Relaxed structures: Pm-3m RbCaF3(110) on Cc Cu2GeSe3(010)

3 cells of RbCaF3(110) on 2 of Cu2GeSe3(010), with [1-11] along [101]; the film is strained by +2.4% and +1.4% in the plane and −1.5% along its normal. The learned potential PET-MAD placed the film on the substrate, for up to three pairs of terminations. DFT then relaxed up to 6 Å on each side of the interface, with the rest of the substrate held and the rest of the film rigid, and the same atoms of each slab alone.

The interface (18 Ca, 32 Cu, 54 F, 16 Ge, 18 Rb and 48 Se atoms), relaxed in r2SCAN+rVV10:
186
Lattice="-4.5255 6.4211 0 -8.9833 -6.4211 0 0 0 56" pbc="T T F"
Se -9.167 0.842 7.464
Se -2.412 0.841 7.464
Se -6.918 -2.438 7.559
Se -4.689 3.983 7.559
Ge -4.931 -3.416 8.229
Ge -2.702 3.005 8.229
Cu -7.264 -0.235 8.357
Cu -0.509 -0.234 8.357
Cu -7.948 -3.128 9.635
Cu -10.108 0.118 9.558
Cu -3.354 0.118 9.558
Cu -5.719 3.293 9.635
Se -7.903 -5.548 9.704
Se -10.214 -2.309 9.667
Se -3.46 -2.309 9.667
Se -5.674 0.874 9.704
Cu -4.514 -3.216 11.63
Se -6.797 -2.346 11.629
Ge -6.862 0.155 11.604
Ge -0.108 0.155 11.604
Se -9.137 0.816 11.644
Se -2.382 0.816 11.644
Cu -2.285 3.204 11.63
Se -4.568 4.075 11.629
Se -7.89 -5.561 13.633
Se -10.265 -2.385 13.632
Se -3.511 -2.385 13.632
Cu -10.145 0 13.641
Cu -3.391 0 13.641
Se -5.661 0.86 13.633
Ge -7.999 -3.069 13.658
Ge -5.77 3.352 13.658
Cu -6.842 0.034 15.548
Cu -0.087 0.034 15.548
Cu -4.579 -3.177 15.615
Se -6.814 -2.346 15.575
Se -9.077 0.865 15.588
Se -2.323 0.865 15.588
Cu -2.35 3.244 15.615
Se -4.586 4.075 15.575
Se -8.003 -5.595 17.531
Cu -7.882 -3.21 17.522
Se -10.152 -2.351 17.53
Se -3.398 -2.351 17.53
Ge -10.262 0.141 17.505
Ge -3.507 0.141 17.505
Se -5.774 0.826 17.531
Cu -5.654 3.211 17.522
Ge -4.622 -3.069 19.549
Se -6.888 -2.385 19.523
Cu -6.768 0 19.533
Cu -0.014 0 19.533
Se -9.038 0.86 19.525
Se -2.284 0.86 19.525
Ge -2.393 3.352 19.549
Se -4.659 4.036 19.523
Cu -10.219 0.034 21.439
Cu -3.464 0.034 21.439
Se -7.929 -5.556 21.479
Cu -7.956 -3.177 21.507
Se -10.192 -2.346 21.467
Se -3.437 -2.346 21.467
Se -5.7 0.865 21.479
Cu -5.727 3.244 21.507
Cu -4.505 -3.21 23.413
Se -6.775 -2.351 23.421
Ge -6.884 0.141 23.396
Ge -0.13 0.141 23.396
Se -9.151 0.826 23.423
Se -2.397 0.826 23.423
Cu -2.276 3.211 23.413
Se -4.546 4.07 23.421
Se -7.901 -5.564 25.442
Se -10.241 -2.388 25.423
Se -3.512 -2.415 25.432
Cu -10.177 -0.006 25.407
Cu -3.446 -0.043 25.368
Se -5.681 0.844 25.437
Ge -5.766 3.342 25.422
Ge -7.964 -3.057 25.474
Se -9.066 0.891 27.337
Se -2.362 0.889 27.28
Se -4.557 4.059 27.325
Cu -11.283 -3.155 27.426
Se -6.751 -2.352 27.397
Cu -6.84 0.032 27.403
Cu -0.142 0.024 27.35
Cu -4.479 -3.145 27.497
Cu -6.073 2.974 28.74
Ge -10.393 -0.087 28.987
Cu -8.053 -3.33 29.105
Ge -3.576 -0.003 29.053
Se -8.047 -5.708 29.38
Se -10.257 -2.42 29.463
Se -3.43 -2.33 29.546
Se -5.8 0.762 29.478
F -2.651 0.702 30.548
F -9.695 0.488 30.614
F -6.861 -2.832 30.925
Ca -6.708 -0.987 32.048
Ca -11.112 -0.913 32.064
Ca -2.158 -0.931 32.085
Rb -8.876 -4.028 32.316
Rb -4.378 2.278 32.26
Rb -9.11 2.492 32.285
F -4.43 5.263 32.28
F -4.413 -0.849 32.435
F -8.925 -1.164 32.585
F -6.735 0.817 33.419
F -11.231 -2.619 33.514
F -11.262 0.756 33.505
F -6.712 3.844 33.549
F -2.034 0.682 33.575
F -6.553 -2.407 33.792
Ca -6.686 2.253 35.125
Ca -6.65 -4.152 35.168
F -8.901 -4.129 35.246
Rb -4.437 -0.963 35.207
F -8.929 2.23 35.243
F -4.424 2.232 35.18
Ca -2.166 2.265 35.152
Rb -4.435 5.476 35.153
Rb -8.839 -0.954 35.261
F -11.158 -2.557 36.688
F -6.655 -2.557 36.688
F -11.17 0.654 36.688
F -6.667 0.654 36.688
F -2.164 0.654 36.688
F -6.678 3.864 36.688
Rb -8.901 -4.162 38.233
Ca -11.164 -0.952 38.233
F -8.912 -0.952 38.233
Ca -6.661 -0.952 38.233
F -4.41 -0.952 38.233
Ca -2.158 -0.952 38.233
Rb -8.924 2.259 38.233
Rb -4.421 2.259 38.233
F -4.432 5.47 38.233
F -11.158 -2.557 39.778
F -6.655 -2.557 39.778
F -11.17 0.654 39.778
F -6.667 0.654 39.778
F -2.164 0.654 39.778
F -6.678 3.864 39.778
F -8.901 -4.162 41.323
Ca -6.65 -4.162 41.323
Rb -8.912 -0.952 41.323
Rb -4.41 -0.952 41.323
F -8.924 2.259 41.323
Ca -6.672 2.259 41.323
F -4.421 2.259 41.323
Ca -2.169 2.259 41.323
Rb -4.432 5.47 41.323
F -11.158 -2.557 42.868
F -6.655 -2.557 42.868
F -11.17 0.654 42.868
F -6.667 0.654 42.868
F -2.164 0.654 42.868
F -6.678 3.864 42.868
Rb -8.9 -4.196 44.35
Ca -11.162 -0.97 44.436
Ca -6.659 -0.97 44.436
Ca -2.156 -0.97 44.436
F -8.911 -0.918 44.421
F -4.408 -0.918 44.421
Rb -8.923 2.225 44.35
Rb -4.42 2.225 44.35
F -4.431 5.503 44.421
F -11.163 -2.841 45.678
F -6.66 -2.841 45.678
F -6.682 3.58 45.678
F -11.169 0.463 46.187
F -6.666 0.463 46.187
F -2.163 0.463 46.187
Rb -8.907 -1.025 47.438
Rb -4.404 -1.025 47.438
Rb -4.427 5.396 47.438
F -8.898 -4.403 47.536
Ca -6.646 -4.074 47.463
F -8.921 2.018 47.536
F -4.418 2.018 47.536
Ca -6.669 2.347 47.463
Ca -2.166 2.347 47.463
F -11.156 -2.191 48.502
F -6.653 -2.191 48.502
F -6.675 4.23 48.502

The strained slab of Pm-3m RbCaF3(110) alone (18 Ca, 54 F and 18 Rb atoms), relaxed in r2SCAN+rVV10:
90
Lattice="-4.5255 6.4211 0 -8.9833 -6.4211 0 0 0 30.72" pbc="T T F"
F -11.148 1.009 6.658
F -6.643 1.007 6.655
F -2.143 1.008 6.658
F -8.89 -1.177 7.643
F -4.388 -1.178 7.648
F -4.41 5.247 7.647
Rb -8.877 -4.236 7.673
Ca -11.142 -0.868 7.687
Ca -6.64 -0.869 7.687
Ca -2.138 -0.868 7.688
Rb -8.898 2.182 7.677
Rb -4.397 2.188 7.673
F -11.134 -2.756 8.957
F -6.634 -2.754 8.96
F -6.654 3.664 8.957
F -11.142 0.356 9.477
F -6.649 0.357 9.476
F -2.142 0.355 9.478
Ca -6.627 -4.187 10.703
F -8.879 -4.149 10.722
Ca -6.651 2.235 10.703
Ca -2.148 2.234 10.703
F -8.902 2.28 10.723
F -4.399 2.275 10.721
Rb -8.891 -0.992 10.794
Rb -4.392 -0.99 10.794
Rb -4.413 5.439 10.796
F -11.136 -2.565 12.268
F -6.633 -2.565 12.268
F -11.148 0.646 12.268
F -6.645 0.646 12.268
F -2.142 0.646 12.268
F -6.656 3.856 12.268
Rb -8.879 -4.17 13.813
Ca -11.142 -0.959 13.813
F -8.89 -0.96 13.813
Ca -6.639 -0.959 13.813
F -4.388 -0.959 13.813
Ca -2.136 -0.959 13.813
Rb -8.902 2.251 13.813
Rb -4.399 2.251 13.813
F -4.41 5.462 13.813
F -11.136 -2.565 15.358
F -6.633 -2.565 15.358
F -11.148 0.646 15.358
F -6.645 0.646 15.358
F -2.142 0.646 15.358
F -6.656 3.856 15.358
F -8.879 -4.17 16.903
Ca -6.628 -4.17 16.903
Rb -8.89 -0.96 16.903
Rb -4.388 -0.959 16.903
F -8.902 2.251 16.903
Ca -6.65 2.251 16.903
F -4.399 2.251 16.903
Ca -2.147 2.251 16.903
Rb -4.41 5.462 16.903
F -11.136 -2.565 18.448
F -6.633 -2.565 18.448
F -11.148 0.646 18.448
F -6.645 0.646 18.448
F -2.142 0.646 18.448
F -6.656 3.856 18.448
Rb -8.878 -4.204 19.931
Rb -8.901 2.217 19.931
Rb -4.398 2.217 19.931
Ca -11.14 -0.978 20.017
Ca -6.637 -0.978 20.017
Ca -2.134 -0.978 20.017
F -8.889 -0.926 20.001
F -4.386 -0.926 20.001
F -4.408 5.495 20.001
F -11.141 -2.849 21.258
F -6.638 -2.849 21.258
F -6.66 3.572 21.258
F -11.147 0.456 21.768
F -6.644 0.455 21.768
F -2.141 0.456 21.768
Ca -6.624 -4.082 23.044
Rb -8.885 -1.033 23.018
Rb -4.382 -1.033 23.018
Ca -6.647 2.339 23.044
Ca -2.144 2.339 23.044
Rb -4.405 5.388 23.018
F -8.876 -4.41 23.117
F -8.899 2.011 23.117
F -4.396 2.011 23.117
F -11.134 -2.199 24.083
F -6.631 -2.199 24.083
F -6.653 4.222 24.083
